Relaxed point defects in Ag2CdSnSe3S (Cm)

Each is one defect in a periodic cell, named by the atoms that it adds and removes. Nearby atoms may have rearranged, and its site needn't be the most stable one. Unless it was free, the lattice is the bulk crystal's, which may come from another functional.

One S vacancy (Ag12Cd6S5Se18Sn6, charge +2), relaxed in r2SCAN+rVV10:
47
Lattice="4.1128 8.399 -6.1136 4.1773 8.399 6.1183 8.2901 -8.399 0.0047" pbc="T T T"
S 8.296 4.208 -4.529
Sn 6.313 4.182 -3.14
Cd 10.384 4.294 -3.112
Cd 6.897 8.353 -2.784
Sn 9.564 0.089 -2.431
Se 6.365 -2.153 -1.707
Se 2.456 2.048 -1.663
Se 10.546 -2.042 -1.554
Se 6.332 2.097 -1.647
Se 10.822 2.111 -1.632
Se 6.184 6.189 -1.571
Se 14.464 6.21 -1.593
Se 10.484 6.436 -1.574
Se 10.435 10.476 -1.628
Se 6.308 10.576 -1.598
Ag 8.499 14.255 -0.655
Ag 8.51 -5.874 -0.615
Ag 8.583 1.815 -0.277
Ag 8.328 6.305 -0.061
Ag 4.444 -2.295 0.043
Ag 8.407 -2.111 0.03
Ag 12.426 10.683 0.036
Ag 4.401 2.232 0.128
Ag 12.452 6.241 0.145
Ag 8.38 10.505 0.051
Ag 12.721 2.236 0.189
Ag 4.216 6.202 0.151
Se 8.505 4.045 1.261
S 8.215 8.382 1.344
Se 8.416 -4.332 1.435
Se 4.488 -0.04 1.395
Se 8.471 12.728 1.424
S 8.412 -0.025 1.458
Se 4.315 8.412 1.48
Se 12.547 8.481 1.47
S 4.178 4.205 1.569
S 12.458 4.233 1.574
Cd 10.225 8.38 2.827
Sn 2.178 4.19 2.941
Cd 6.395 4.194 2.875
Sn 10.44 4.165 2.935
Sn 6.382 8.404 2.945
Cd 6.288 12.621 2.942
Sn 6.509 0.041 2.966
Cd 10.457 -0.017 2.999
Se 6.626 6.354 4.433
Se 10.381 2.155 4.522

One S vacancy (Ag12Cd6S5Se18Sn6, charge -2), relaxed in r2SCAN+rVV10:
47
Lattice="4.1128 8.399 -6.1136 4.1773 8.399 6.1183 8.2901 -8.399 0.0047" pbc="T T T"
Ag 4.455 7.055 -5.428
S 8.293 4.21 -4.63
Cd 6.146 8.438 -3.692
Sn 10.645 -0.087 -3.597
Cd 10.426 4.1 -3.154
Sn 6.354 4.287 -3.148
Se 10.377 1.878 -1.762
Se 10.349 -1.983 -1.708
Se 10.448 6.31 -1.655
Se 6.34 6.402 -1.726
Se 6.36 10.424 -1.715
Se 6.324 -2.192 -1.598
Se 2.056 2.053 -1.6
Se 6.314 2.243 -1.604
Se 10.467 10.456 -1.618
Se 14.78 6.164 -1.469
Ag 12.462 2.206 -0.209
Ag 4.176 6.17 -0.189
Ag 4.153 -2.213 -0.079
Ag 12.55 6.14 -0.052
Ag 12.606 10.591 -0.062
Ag 8.446 1.921 0.039
Ag 4.174 2.286 -0.039
Ag 8.362 6.456 0.005
Ag 8.356 10.491 0.039
Ag 8.4 -2.08 0.091
Ag 8.688 -7.004 0.62
Se 4.518 0.026 1.33
Se 12.431 8.372 1.341
Se 8.531 -4.398 1.41
Se 4.336 8.397 1.367
Se 8.506 12.821 1.375
S 12.475 4.118 1.482
Se 8.518 4.191 1.455
S 4.173 4.267 1.511
S 8.299 8.462 1.545
S 8.503 -0.064 1.577
Sn 6.462 -0.008 2.958
Sn 10.572 4.131 3.016
Sn 2.248 4.173 3.027
Cd 6.299 4.248 2.974
Sn 6.323 8.42 2.976
Cd 10.434 8.421 2.998
Cd 6.313 12.62 2.968
Cd 10.582 -0.04 3.1
Se 6.175 6.407 4.547
Se 10.722 2.149 4.656

One S vacancy (Ag12Cd6S5Se18Sn6, charge +1, atomic moments summing to 0.7 μB), relaxed in r2SCAN+rVV10:
47
Lattice="4.1128 8.399 -6.1136 4.1773 8.399 6.1183 8.2901 -8.399 0.0047" pbc="T T T"
S 8.289 4.24 -4.556
Sn 6.311 4.204 -3.157
Cd 10.369 4.199 -3.111
Cd 6.911 8.372 -2.757
Sn 9.259 -0.019 -2.21
Se 6.386 -2.116 -1.709
Se 6.348 2.121 -1.692
Se 10.727 2.054 -1.678
Se 10.667 -2.106 -1.63
Se 2.439 2.012 -1.643
Se 6.198 6.195 -1.566
Se 14.44 6.201 -1.614
Se 10.531 6.381 -1.615
Se 10.478 10.448 -1.63
Se 6.273 10.585 -1.583
Ag 8.46 14.25 -0.65
Ag 8.494 -5.865 -0.605
Ag 8.545 1.98 -0.136
Ag 8.382 6.395 -0.129
Ag 4.458 -2.253 0.037
Ag 8.524 -2.103 -0.035
Ag 8.396 10.5 -0.006
Ag 12.567 2.208 0.123
Ag 4.434 2.255 0.092
Ag 12.442 10.662 0.083
Ag 4.208 6.196 0.173
Ag 12.46 6.194 0.176
Se 8.5 4.187 1.317
S 8.217 8.408 1.348
Se 8.42 -4.295 1.42
Se 4.491 -0.009 1.407
S 8.417 -0.02 1.449
Se 12.628 8.441 1.431
Se 8.469 12.702 1.406
Se 4.325 8.411 1.48
S 4.204 4.187 1.592
S 12.464 4.178 1.587
Cd 10.304 8.405 2.719
Sn 2.18 4.176 2.93
Cd 6.394 4.196 2.926
Sn 6.386 8.39 2.949
Sn 6.53 0.006 2.964
Cd 10.458 -0.014 2.99
Sn 10.457 4.19 2.958
Cd 6.296 12.587 2.957
Se 10.367 2.162 4.518
Se 6.603 6.362 4.473

One S vacancy (Ag12Cd6S5Se18Sn6, charge -1, atomic moments summing to 0.6 μB), relaxed in r2SCAN+rVV10:
47
Lattice="4.1128 8.399 -6.1136 4.1773 8.399 6.1183 8.2901 -8.399 0.0047" pbc="T T T"
Ag 4.396 7.037 -5.426
S 8.301 4.2 -4.64
Cd 6.188 8.422 -3.61
Sn 10.722 -0.049 -3.538
Cd 10.443 4.127 -3.181
Sn 6.354 4.266 -3.17
Se 10.42 1.905 -1.762
Se 10.406 -1.957 -1.719
Se 6.333 6.385 -1.743
Se 6.34 10.435 -1.735
Se 6.313 -2.187 -1.626
Se 6.31 2.229 -1.628
Se 10.443 6.32 -1.646
Se 10.453 10.436 -1.61
Se 2.01 2.042 -1.534
Se 14.757 6.173 -1.495
Ag 12.48 2.197 -0.163
Ag 4.2 6.185 -0.153
Ag 4.15 -2.236 -0.093
Ag 4.173 2.319 -0.057
Ag 12.599 10.593 -0.068
Ag 8.389 -2.066 0.036
Ag 8.427 1.914 0.006
Ag 12.549 6.124 -0.046
Ag 8.354 6.47 0.013
Ag 8.338 10.462 0.032
Ag 8.612 -7.007 0.643
Se 4.49 0.03 1.288
Se 12.575 8.368 1.347
Se 8.544 -4.384 1.376
Se 8.507 4.187 1.439
Se 4.351 8.397 1.387
Se 8.482 12.797 1.376
S 12.487 4.122 1.492
S 4.202 4.27 1.516
S 8.446 -0.064 1.566
S 8.305 8.458 1.58
Sn 6.422 -0.012 2.955
Sn 10.563 4.131 3
Sn 2.257 4.189 3.005
Cd 6.315 4.241 2.995
Sn 6.325 8.422 3.017
Cd 10.503 8.413 2.962
Cd 6.306 12.61 2.993
Cd 10.55 -0.034 3.068
Se 10.697 2.148 4.626
Se 6.139 6.41 4.598

One Se vacancy (Ag12Cd6S6Se17Sn6, charge +2), loosely relaxed in r2SCAN+rVV10:
47
Lattice="4.1128 8.399 -6.1136 4.1773 8.399 6.1183 8.2901 -8.399 0.0047" pbc="T T T"
S 12.336 0.007 -4.581
S 8.397 4.386 -4.503
Sn 6.375 4.184 -3.167
Sn 10.363 -0.063 -3.136
Cd 6.35 0.002 -3.09
Cd 10.554 4.02 -3.138
Cd 5.743 8.436 -2.776
Sn 11.445 8.223 -2.443
Se 1.991 2.039 -1.711
Se 10.142 6.237 -1.688
Se 14.584 6.307 -1.663
Se 6.401 -2.165 -1.571
Se 10.452 -2.116 -1.633
Se 6.357 2.184 -1.567
Se 6.322 6.206 -1.592
Se 10.464 10.357 -1.553
Se 6.424 10.615 -1.555
Se 10.458 1.925 -1.54
Ag 4.146 -2.765 -0.485
Ag 4.089 2.784 -0.48
Ag 12.331 6.466 -0.228
Ag 8.238 -6.468 -0.028
Ag 12.569 2.361 0.001
Ag 4.218 5.99 0.011
Ag 12.541 10.917 -0.002
Ag 8.459 -2.021 0.087
Ag 8.387 1.934 0.096
Ag 8.251 6.443 0.13
Ag 8.43 10.315 0.09
Ag 8.265 14.825 0.056
Se 4.551 8.386 1.194
Se 8.54 -4.277 1.401
Se 8.544 4.192 1.404
S 12.482 4.423 1.365
Se 12.59 8.56 1.355
Se 8.55 12.588 1.374
S 8.506 -0.049 1.574
S 4.249 4.073 1.584
S 8.427 8.384 1.606
Cd 10.8 0.021 2.799
Cd 6.303 12.589 2.819
Sn 10.602 4.254 2.919
Sn 6.418 8.366 2.946
Cd 6.43 4.128 2.957
Sn 2.25 4.21 2.962
Se 10.461 2.16 4.387
Se 6.173 6.329 4.466

One Se vacancy (Ag12Cd6S6Se17Sn6, charge -2), loosely relaxed in r2SCAN+rVV10:
47
Lattice="4.1128 8.399 -6.1136 4.1773 8.399 6.1183 8.2901 -8.399 0.0047" pbc="T T T"
S 4.14 8.209 -4.74
S 8.344 4.063 -4.619
Sn 10.469 0.429 -3.328
Cd 6.258 8.297 -3.324
Sn 6.412 4.163 -3.172
Cd 10.396 3.233 -3.069
Cd 10.519 -3.823 -2.936
Sn 10.548 8.225 -2.567
Se 10.423 5.439 -1.77
Se 6.03 10.531 -1.774
Se 6.572 2.069 -1.687
Se 14.69 6.206 -1.723
Se 6.256 -2.064 -1.597
Se 10.3 -1.559 -1.589
Se 2.368 2.213 -1.632
Se 6.355 6.202 -1.622
Se 10.308 10.83 -1.643
Ag 12.447 6.01 -0.331
Ag 4.118 6.171 -0.214
Ag 8.645 6.539 -0.208
Ag 8.169 10.431 -0.224
Ag 8.558 -6.566 -0.077
Ag 12.358 10.529 -0.1
Ag 8.514 14.557 -0.139
Ag 4.505 2.067 0.015
Ag 8.21 -1.993 0.158
Ag 4.335 -2.168 0.286
Ag 13.006 2.432 0.43
Ag 7.929 2.107 0.542
Se 12.658 8.231 1.161
Se 8.412 -4.32 1.328
S 4.167 4.247 1.392
Se 4.432 8.408 1.368
S 8.395 8.486 1.391
Se 8.52 4.408 1.465
Se 8.458 12.527 1.512
Se 4.475 0.034 1.627
S 8.284 -0.022 1.666
S 12.538 4.413 1.737
Sn 2.174 4.196 2.815
Cd 10.585 8.355 2.755
Cd 10.489 0.059 2.877
Cd 6.25 4.467 2.925
Sn 6.48 8.57 2.934
Sn 10.505 4.231 3.085
Se 6.546 6.579 4.507
Se 10.52 2.148 4.563

One Se vacancy (Ag12Cd6S6Se17Sn6, charge +1, atomic moments summing to 0.7 μB), relaxed in r2SCAN+rVV10:
47
Lattice="4.1128 8.399 -6.1136 4.1773 8.399 6.1183 8.2901 -8.399 0.0047" pbc="T T T"
S 12.337 -0.015 -4.576
S 8.392 4.328 -4.524
Sn 6.374 4.201 -3.178
Cd 6.358 0.007 -3.099
Sn 10.348 -0.034 -3.144
Cd 10.559 4.117 -3.12
Cd 5.727 8.423 -2.753
Sn 11.725 8.347 -2.252
Se 2.002 2.03 -1.677
Se 10.231 6.309 -1.73
Se 14.57 6.287 -1.688
Se 6.403 -2.171 -1.582
Se 10.416 -2.088 -1.638
Se 10.425 1.972 -1.58
Se 6.374 2.195 -1.584
Se 6.348 6.203 -1.578
Se 10.354 10.452 -1.625
Se 6.413 10.611 -1.555
Ag 4.16 -2.773 -0.469
Ag 4.118 2.786 -0.485
Ag 12.347 6.289 -0.117
Ag 12.442 10.877 -0.066
Ag 8.233 -6.484 -0.019
Ag 12.528 2.299 -0.04
Ag 4.197 6.005 -0.034
Ag 8.245 14.808 0.036
Ag 8.431 -2.031 0.111
Ag 8.383 1.976 0.112
Ag 8.375 6.483 0.07
Ag 8.436 10.3 0.103
Se 4.557 8.365 1.203
Se 12.588 8.52 1.341
Se 8.542 -4.295 1.394
Se 8.539 4.238 1.406
S 12.487 4.29 1.434
Se 8.524 12.591 1.392
S 8.46 -0.027 1.521
S 4.241 4.102 1.558
S 8.424 8.382 1.618
Cd 10.731 -0.002 2.711
Cd 6.412 4.168 2.95
Sn 10.577 4.219 2.944
Cd 6.312 12.587 2.87
Sn 2.254 4.203 2.956
Sn 6.417 8.375 2.955
Se 10.451 2.124 4.394
Se 6.191 6.356 4.485

One Ag vacancy (Ag11Cd6S6Se18Sn6, charge -1), relaxed in r2SCAN+rVV10:
47
Lattice="4.1128 8.399 -6.1136 4.1773 8.399 6.1183 8.2901 -8.399 0.0047" pbc="T T T"
S 12.418 0.189 -4.667
S 8.339 4.17 -4.613
Cd 10.548 4.154 -3.257
Sn 10.55 -0.023 -3.156
Sn 6.379 4.212 -3.161
Cd 6.227 8.447 -3.241
Se 6.337 6.277 -1.653
Se 10.469 6.318 -1.659
Se 6.352 -2.147 -1.603
Se 10.426 -2.061 -1.606
Se 10.459 2.029 -1.618
Se 6.284 2.189 -1.603
Se 14.638 6.27 -1.626
Se 10.52 10.417 -1.6
Se 6.34 10.584 -1.618
Se 1.917 1.997 -1.533
Ag 4.077 2.267 -0.124
Ag 12.707 10.624 -0.121
Ag 4.241 -2.22 0.003
Ag 8.373 1.947 -0.005
Ag 12.531 2.235 0.011
Ag 4.239 6.122 -0.033
Ag 12.537 6.203 -0.012
Ag 8.396 6.438 -0.003
Ag 8.407 10.373 -0.003
Ag 8.38 -2.117 0.144
Ag 8.39 14.933 0.07
Se 8.576 -4.451 1.303
Se 4.359 0.049 1.382
Se 8.534 4.196 1.419
Se 4.375 8.369 1.385
Se 12.669 8.436 1.416
Se 8.511 12.624 1.409
S 8.368 -0.022 1.543
S 4.212 4.168 1.534
S 12.504 4.232 1.528
S 8.35 8.406 1.552
Sn 2.206 4.225 2.942
Sn 6.376 -0.009 2.957
Cd 10.513 0.108 2.999
Cd 6.348 4.193 2.954
Sn 10.554 4.175 3.01
Sn 6.371 8.438 3
Cd 10.509 8.41 2.959
Cd 6.35 12.511 3
Se 6.339 6.359 4.501
Se 10.788 2.215 4.596

One Cd vacancy (Ag12Cd5S6Se18Sn6, charge -2), relaxed in r2SCAN+rVV10:
47
Lattice="4.1128 8.399 -6.1136 4.1773 8.399 6.1183 8.2901 -8.399 0.0047" pbc="T T T"
S 8.31 4.189 -4.562
S 4.276 8.396 -4.448
Sn 10.554 0 -3.186
Cd 10.461 4.202 -3.153
Sn 6.349 4.269 -3.072
Se 6.29 6.447 -1.855
Se 6.313 10.361 -1.849
Se 6.274 -2.159 -1.602
Se 10.471 -2.028 -1.61
Se 2.176 2.042 -1.596
Se 10.48 2.026 -1.601
Se 6.265 2.161 -1.597
Se 14.672 6.24 -1.599
Se 10.472 6.378 -1.6
Se 10.477 10.433 -1.612
Ag 12.705 2.283 -0.109
Ag 4.399 6.137 -0.105
Ag 8.216 6.432 -0.128
Ag 8.238 10.359 -0.111
Ag 8.375 -1.943 -0.011
Ag 8.363 1.977 -0.023
Ag 12.563 6.156 -0.014
Ag 12.546 10.627 0.004
Ag 8.39 -6.511 0.103
Ag 4.237 -2.11 0.125
Ag 4.232 2.116 0.124
Ag 8.403 14.895 0.104
Se 8.526 -4.174 1.416
Se 8.51 4.24 1.384
Se 4.384 8.414 1.369
Se 12.628 8.391 1.429
Se 8.545 12.547 1.39
S 8.379 0.019 1.548
S 4.184 4.235 1.515
S 12.51 4.182 1.535
S 8.326 8.391 1.501
Se 4.211 0.001 1.627
Sn 6.339 0.001 2.923
Cd 6.319 4.193 2.94
Cd 6.388 12.605 2.947
Cd 10.525 -0.006 2.951
Sn 2.246 4.131 3.032
Sn 10.529 4.209 2.967
Sn 6.379 8.402 2.977
Cd 10.451 8.412 2.951
Se 10.544 2.172 4.512
Se 6.364 6.359 4.517

One Sn vacancy (Ag12Cd6S6Se18Sn5, charge -4), relaxed in r2SCAN+rVV10:
47
Lattice="4.1128 8.399 -6.1136 4.1773 8.399 6.1183 8.2901 -8.399 0.0047" pbc="T T T"
S 8.318 4.206 -4.569
S 12.328 0.009 -4.516
Cd 6.103 8.406 -3.256
Sn 6.35 4.202 -3.128
Cd 10.442 3.947 -3.01
Cd 2.179 4.44 -3.021
Se 10.507 -1.741 -1.814
Se 10.514 1.729 -1.808
Se 2.155 2.083 -1.685
Se 10.501 6.311 -1.663
Se 6.346 -2.148 -1.588
Se 6.343 2.153 -1.603
Se 6.279 6.244 -1.589
Se 14.604 6.24 -1.58
Se 10.527 10.437 -1.609
Se 6.275 10.565 -1.581
Ag 8.641 -1.998 -0.102
Ag 8.619 1.988 -0.132
Ag 12.243 2.369 -0.077
Ag 3.972 6.099 -0.083
Ag 4.24 -2.219 0.002
Ag 4.216 2.218 -0.039
Ag 8.405 6.433 -0.045
Ag 8.392 10.356 -0.03
Ag 8.439 -6.525 0.073
Ag 12.474 6.382 0.126
Ag 8.403 14.937 0.078
Ag 12.532 10.429 0.176
Se 4.369 8.419 1.329
Se 8.473 -4.177 1.424
Se 8.519 4.194 1.405
Se 8.511 12.584 1.416
Se 4.347 0.018 1.465
S 8.362 0.011 1.485
S 4.191 4.19 1.544
S 12.519 4.229 1.556
S 8.369 8.387 1.553
Se 12.894 8.386 1.64
Cd 10.657 8.394 2.815
Cd 10.506 0.005 2.938
Cd 6.348 4.188 2.937
Sn 6.356 8.415 2.942
Sn 6.423 -0.02 2.964
Sn 2.197 4.198 2.986
Sn 10.558 4.211 2.993
Se 10.494 2.171 4.536
Se 6.337 6.352 4.479

One Sn vacancy (Ag12Cd6S6Se18Sn5, charge -3, atomic moments summing to 0.7 μB), relaxed in r2SCAN+rVV10:
47
Lattice="4.1128 8.399 -6.1136 4.1773 8.399 6.1183 8.2901 -8.399 0.0047" pbc="T T T"
S 8.326 4.181 -4.576
S 12.311 0.006 -4.469
Cd 6.122 8.41 -3.247
Sn 6.358 4.204 -3.129
Cd 2.18 4.438 -3.067
Cd 10.467 3.954 -3.045
Se 10.471 -1.754 -1.777
Se 10.481 1.731 -1.793
Se 2.162 2.106 -1.678
Se 10.501 6.292 -1.654
Se 6.342 -2.148 -1.603
Se 6.359 2.151 -1.609
Se 6.278 6.246 -1.596
Se 14.606 6.237 -1.583
Se 10.512 10.433 -1.612
Se 6.27 10.568 -1.585
Ag 8.603 -2.006 -0.065
Ag 8.604 1.972 -0.084
Ag 12.229 2.355 -0.073
Ag 3.987 6.122 -0.071
Ag 4.247 -2.238 0.006
Ag 4.235 2.208 -0.038
Ag 8.398 6.444 -0.048
Ag 8.384 10.377 -0.021
Ag 8.441 -6.577 0.071
Ag 12.481 6.401 0.124
Ag 8.403 14.967 0.079
Ag 12.525 10.422 0.162
Se 4.371 8.431 1.335
Se 8.499 -4.223 1.389
Se 4.343 0.005 1.45
Se 8.528 4.2 1.396
Se 8.519 12.622 1.401
S 8.344 -0.005 1.51
S 4.196 4.197 1.524
S 12.514 4.242 1.526
S 8.372 8.4 1.541
Se 12.91 8.388 1.65
Cd 10.656 8.395 2.811
Cd 10.507 0.004 2.947
Cd 6.35 4.195 2.935
Sn 6.366 8.434 2.939
Sn 6.398 -0.032 2.975
Sn 2.215 4.196 2.984
Sn 10.563 4.206 2.989
Se 10.5 2.169 4.538
Se 6.344 6.373 4.477

One interstitial S atom (Ag12Cd6S7Se18Sn6, charge -2), loosely relaxed in r2SCAN+rVV10:
49
Lattice="4.1128 8.399 -6.1136 4.1773 8.399 6.1183 8.2901 -8.399 0.0047" pbc="T T T"
S 4.193 8.549 -4.846
S 8.375 4.284 -4.38
Se 12.28 3.715 -4.335
Sn 10.5 0.11 -3.413
Cd 6.587 0.107 -3.184
Sn 6.263 4.25 -3.16
Cd 6.095 8.651 -3.162
Cd 10.325 4.231 -2.68
Se 10.4 -1.937 -2.063
Se 6.542 -2.15 -1.729
Se 2.36 2.4 -1.651
Se 6.075 6.347 -1.704
Se 6.368 2.232 -1.591
Se 6.259 10.746 -1.635
Se 10.278 1.856 -1.494
Se 14.602 6.266 -1.483
Se 10.336 6.513 -1.398
Se 10.519 10.46 -1.377
Ag 8.396 -6.284 -0.387
Ag 12.485 1.903 -0.12
Ag 8.174 10.037 -0.117
Ag 12.826 11.112 -0.14
Ag 4.575 -2.384 -0.049
Ag 8.045 6.563 -0.016
Ag 8.431 14.785 0.035
Ag 4.33 1.993 0.078
Ag 12.501 6.286 0.111
Ag 8.277 2.003 0.265
Ag 8.018 -2.481 0.365
Ag 4.739 5.727 0.381
S 10.527 -2.276 0.933
Se 12.67 8.696 1.144
Se 8.63 12.449 1.181
S 12.429 4.09 1.271
Se 4.217 -0.176 1.529
Se 8.425 4.327 1.456
Se 4.662 8.338 1.528
S 8.027 -0.085 1.558
S 8.514 8.384 1.689
S 4.466 3.729 1.902
Cd 6.36 12.763 2.549
Cd 10.438 -0.31 2.669
Sn 10.582 4.215 2.829
Sn 2.221 4.466 2.751
Sn 6.213 0.121 3.1
Sn 6.566 8.625 3.128
Cd 6.461 4.327 3.3
Se 10.482 2.065 4.175
Se 6.529 6.584 4.698

One interstitial S atom (Ag12Cd6S7Se18Sn6, charge -1, atomic moments summing to 0.8 μB), relaxed in r2SCAN+rVV10:
49
Lattice="4.1128 8.399 -6.1136 4.1773 8.399 6.1183 8.2901 -8.399 0.0047" pbc="T T T"
S 4.214 8.521 -4.685
S 8.291 4.262 -4.503
Sn 10.487 0.073 -3.322
Cd 6.445 0.029 -3.145
Sn 6.287 4.199 -3.128
Cd 6.205 8.499 -3.102
Cd 10.329 4.184 -2.969
Se 10.477 -1.956 -1.87
Se 6.326 10.694 -1.682
Se 6.409 -2.177 -1.619
Se 10.371 1.947 -1.567
Se 2.307 2.19 -1.627
Se 6.352 2.174 -1.59
Se 6.261 6.263 -1.61
Se 10.454 6.413 -1.554
Se 10.434 10.444 -1.494
Se 14.62 6.192 -1.396
Ag 8.391 -6.411 -0.261
Ag 4.292 -2.299 -0.074
Ag 12.535 2.159 -0.116
Ag 12.599 10.849 -0.055
Ag 8.337 6.481 -0.029
Ag 8.264 10.258 -0.004
Ag 8.312 -2.241 0.104
Ag 8.346 1.985 0.134
Ag 4.3 2.078 0.075
Ag 4.374 6.086 0.112
Ag 12.496 6.199 0.111
Ag 8.437 14.868 0.083
S 10.491 -2.156 1.174
Se 12.626 8.543 1.267
Se 8.56 12.558 1.31
Se 8.546 4.267 1.423
Se 4.233 -0.125 1.468
S 8.125 -0.004 1.55
S 12.483 4.13 1.456
Se 4.554 8.487 1.458
Se 8.258 -4.507 1.554
S 4.449 3.983 1.64
S 8.476 8.377 1.595
Sn 2.263 4.389 2.832
Cd 6.365 12.665 2.798
Cd 10.44 -0.204 2.907
Sn 10.58 4.173 2.949
Sn 6.246 0.059 3.024
Sn 6.513 8.505 3.02
Cd 6.481 4.205 3.087
Se 10.443 2.069 4.364
Se 6.38 6.445 4.529

One interstitial Se atom (Ag12Cd6S6Se19Sn6, charge -2), loosely relaxed in r2SCAN+rVV10:
49
Lattice="4.1128 8.399 -6.1136 4.1773 8.399 6.1183 8.2901 -8.399 0.0047" pbc="T T T"
S 8.357 4.142 -4.788
S 4.248 8.408 -4.684
Cd 10.485 4.395 -3.395
Sn 10.52 -0.011 -3.317
Sn 6.477 4.007 -3.244
Cd 6.283 8.303 -3.095
Se 10.184 2.151 -1.998
Se 10.434 -2.13 -1.909
Se 6.304 6.023 -1.711
Se 6.573 2.026 -1.604
Se 10.279 6.345 -1.577
Se 10.307 10.431 -1.559
Se 6.293 10.547 -1.598
Se 6.623 -2.236 -1.53
Se 14.695 6.174 -1.484
Se 2.408 2.151 -1.435
Ag 12.213 2.742 -0.501
Ag 4.027 5.878 -0.158
Ag 12.429 5.907 -0.149
Ag 12.439 10.466 -0.064
Ag 8.547 -6.318 0.014
Ag 4.564 -2.109 0.042
Ag 4.561 2.339 0.006
Ag 8.725 -1.746 0.09
Ag 8.156 6.745 0.078
Ag 8.566 14.697 0.061
Ag 8.569 1.893 0.208
Ag 8.29 9.936 0.15
Se 5.489 8.228 0.519
Se 11.435 0.241 0.632
Se 12.651 8.219 1.265
Se 8.613 12.373 1.318
Se 8.66 -4.066 1.409
Se 8.609 4.264 1.408
Se 4.347 0.076 1.457
S 12.544 4.057 1.553
S 4.366 4.258 1.633
S 8.433 0.002 1.845
S 8.284 8.29 2.001
Cd 6.472 12.378 2.856
Sn 6.349 0.012 3.036
Sn 2.362 4.189 3.016
Sn 10.594 4.154 3.023
Cd 10.573 8.262 2.957
Cd 6.514 4.254 3.074
Cd 10.967 -0.033 3.173
Sn 5.833 8.373 3.24
Se 10.548 2.179 4.62
Se 6.587 6.263 4.702

One interstitial Se atom (Ag12Cd6S6Se19Sn6, charge -1, atomic moments summing to 0.7 μB), loosely relaxed in r2SCAN+rVV10:
49
Lattice="4.1128 8.399 -6.1136 4.1773 8.399 6.1183 8.2901 -8.399 0.0047" pbc="T T T"
S 8.319 4.162 -4.716
S 4.299 8.405 -4.622
Cd 10.491 4.32 -3.395
Sn 10.59 -0.002 -3.238
Sn 6.427 4.069 -3.179
Cd 6.338 8.311 -3.076
Cd 6.711 -0.102 -3.044
Se 10.23 2.146 -1.915
Se 10.445 -2.104 -1.806
Se 10.357 6.331 -1.659
Se 6.499 2.074 -1.552
Se 6.26 6.095 -1.625
Se 10.428 10.456 -1.623
Se 6.424 -2.247 -1.51
Se 2.213 2.178 -1.54
Se 14.682 6.13 -1.492
Se 6.271 10.491 -1.533
Ag 12.241 2.655 -0.373
Ag 4.36 2.287 -0.081
Ag 4.026 5.929 -0.05
Ag 12.433 5.966 -0.134
Ag 8.413 -6.376 0.049
Ag 4.29 -2.168 0.023
Ag 8.556 -1.878 -0.004
Ag 8.277 6.602 -0.025
Ag 8.388 10.125 0.018
Ag 12.468 10.513 0.009
Ag 8.474 14.748 0.112
Ag 8.559 1.957 0.173
Se 11.558 0.254 0.877
Se 5.59 8.132 0.85
Se 12.798 8.244 1.265
Se 8.594 12.438 1.326
Se 8.65 -4.132 1.38
Se 4.311 0.058 1.405
Se 8.6 4.277 1.39
S 8.309 -0.032 1.629
S 12.51 4.147 1.564
S 4.291 4.153 1.605
S 8.774 8.327 1.699
Cd 6.442 12.525 2.82
Sn 6.31 0.015 2.983
Sn 2.312 4.115 3.027
Cd 6.463 4.228 2.962
Sn 10.565 4.152 3.024
Sn 6.745 8.43 3.137
Cd 10.414 -0.107 3.176
Se 10.506 2.135 4.584
Se 6.394 6.299 4.575

One interstitial Ag atom (Ag13Cd6S6Se18Sn6, charge +1), relaxed in r2SCAN+rVV10:
49
Lattice="4.1128 8.399 -6.1136 4.1773 8.399 6.1183 8.2901 -8.399 0.0047" pbc="T T T"
S 8.319 4.199 -4.625
S 4.187 8.486 -4.556
Cd 10.43 4.127 -3.213
Sn 6.374 4.181 -3.151
Cd 6.337 8.379 -3.178
Sn 10.496 -0.011 -3.139
Se 2.186 2.086 -1.651
Se 6.333 2.125 -1.656
Se 6.366 -2.165 -1.596
Se 10.473 -2.029 -1.59
Se 10.551 2.036 -1.617
Se 6.345 6.227 -1.637
Se 14.857 6.188 -1.623
Se 10.288 6.399 -1.643
Se 6.347 10.51 -1.593
Se 10.477 10.499 -1.59
Ag 8.332 -6.577 -0.192
Ag 12.553 6.142 -0.236
Ag 4.245 -2.26 -0.061
Ag 8.426 2.031 -0.128
Ag 4.255 2.221 -0.06
Ag 4.266 6.15 -0.03
Ag 8.404 10.369 0.005
Ag 8.41 -1.95 0.063
Ag 12.583 2.287 0.053
Ag 8.238 6.416 0.143
Ag 12.503 10.556 0.085
Ag 8.601 14.887 0.169
Se 4.335 -0.004 1.326
Se 4.428 8.402 1.343
Se 8.601 -4.328 1.361
Se 8.561 4.167 1.395
Se 12.694 8.301 1.364
Se 8.532 12.596 1.403
S 8.325 0.115 1.538
S 4.299 4.174 1.473
S 12.52 4.287 1.494
S 8.389 8.43 1.549
Cd 10.607 0.06 2.919
Sn 2.382 4.086 2.946
Cd 6.405 4.223 2.93
Cd 10.549 8.353 2.927
Cd 6.35 12.65 2.921
Ag 8.47 -2.119 2.989
Sn 6.279 0.116 2.954
Sn 10.577 4.224 2.961
Sn 6.412 8.434 2.964
Se 10.415 2.177 4.478
Se 6.36 6.382 4.469
